Relaxed structures: W3VSe8

Biaxial strain was applied to W3VSe8 in the (10-10) plane. Positive strain is tensile. Indices refer to the conventional cell of the ordered crystal (P-6m2). The atoms and the rest of the lattice relaxed, so that the only stress is the imposed one.

W3VSe8 (P-6m2), -1.6% biaxial strain in the (10-10) plane, spin-polarized, relaxed in rev-vdW-DF2 (VASP):
{"group": "Amm2", "cell": {"a": 25.627, "b": 3.258, "c": 5.763}, "sites": [["Se", "4c", 0.0623, 0, 0.338], ["Se", "4c", 0.1796, 0, 0.6668], ["Se", "4c", 0.3112, 0, 0.6668], ["Se", "4c", 0.4342, 0, 0.9941], ["V", "2a", 0, 0, 0.0063], ["W", "2b", 0.5, 0, 0.3259], ["W", "4c", 0.2454, 0, 0.3349]]}

W3VSe8 (P-6m2), -0.8% biaxial strain in the (10-10) plane, spin-polarized, relaxed in rev-vdW-DF2 (VASP):
{"group": "Amm2", "cell": {"a": 25.835, "b": 3.284, "c": 5.748}, "sites": [["Se", "4c", 0.0618, 0, 0.3351], ["Se", "4c", 0.1802, 0, 0.6665], ["Se", "4c", 0.3106, 0, 0.6665], ["Se", "4c", 0.4348, 0, 0.998], ["V", "2a", 0, 0, 0.0026], ["W", "2b", 0.5, 0, 0.3306], ["W", "4c", 0.2454, 0, 0.3339]]}

W3VSe8 (P-6m2), +0.8% biaxial strain in the (10-10) plane, spin-polarized, relaxed in rev-vdW-DF2 (VASP):
{"group": "Amm2", "cell": {"a": 26.252, "b": 3.337, "c": 5.72}, "sites": [["Se", "4c", 0.0608, 0, 0.67], ["Se", "4c", 0.1811, 0, 0.3338], ["Se", "4c", 0.3092, 0, 0.3338], ["Se", "4c", 0.436, 0, 0.9953], ["V", "2a", 0, 0, 0.0041], ["W", "2b", 0.5, 0, 0.6612], ["W", "4c", 0.2452, 0, 0.6679]]}

W3VSe8 (P-6m2), +1.6% biaxial strain in the (10-10) plane, spin-polarized, relaxed in rev-vdW-DF2 (VASP):
{"group": "Amm2", "cell": {"a": 26.46, "b": 3.363, "c": 5.706}, "sites": [["Se", "4c", 0.0603, 0, 0.6721], ["Se", "4c", 0.1816, 0, 0.3337], ["Se", "4c", 0.3085, 0, 0.3337], ["Se", "4c", 0.4366, 0, 0.9929], ["V", "2a", 0, 0, 0.0071], ["W", "2b", 0.5, 0, 0.6581], ["W", "4c", 0.2451, 0, 0.6685]]}

W3VSe8 (P-6m2), +1.6% biaxial strain in the (10-10) plane, other dimensions held, spin-polarized, relaxed in rev-vdW-DF2 (VASP):
{"group": "Amm2", "cell": {"a": 26.46, "b": 3.363, "c": 5.734}, "sites": [["Se", "4c", 0.0602, 0, 0.6693], ["Se", "4c", 0.1818, 0, 0.3333], ["Se", "4c", 0.3084, 0, 0.3334], ["Se", "4c", 0.4367, 0, 0.9966], ["V", "2a", 0, 0, 0.0038], ["W", "2b", 0.5, 0, 0.6621], ["W", "4c", 0.2451, 0, 0.6678]]}
